Relaxed structures from a DFT study of gaseous ZrH4; name: zirconium tetrahydride

They can include metastable forms and fragments. An ion may have rearranged or come apart. Learned potentials proposed many of the starting structures.

The neutral form of ZrH4 (4 H and 1 Zr atoms, singlet), relaxed in ωB97X-D3(BJ):
5
pbc="F F F"
Zr 0 0 0
H 1.347 -1.007 -0.759
H 0.553 1.753 0.15
H -0.397 -0.665 1.674
H -1.504 -0.081 -1.066

The cation of ZrH4 (4 H and 1 Zr atoms, charge +1, doublet), relaxed in ωB97X-D3(BJ):
5
pbc="F F F"
Zr -0.063 -0.855 -0.702
H 1.237 0.365 -1.015
H 0.364 0.801 0.326
H -0.269 0.504 0.744
H -1.268 -0.815 0.647

The anion of ZrH4 (4 H and 1 Zr atoms, charge -1, doublet), relaxed in ωB97X-D3(BJ):
5
pbc="F F F"
Zr 0 0 0
H 1.284 -1.24 -0.777
H 0.462 1.877 0.227
H -0.266 -0.654 1.816
H -1.48 0.017 -1.266
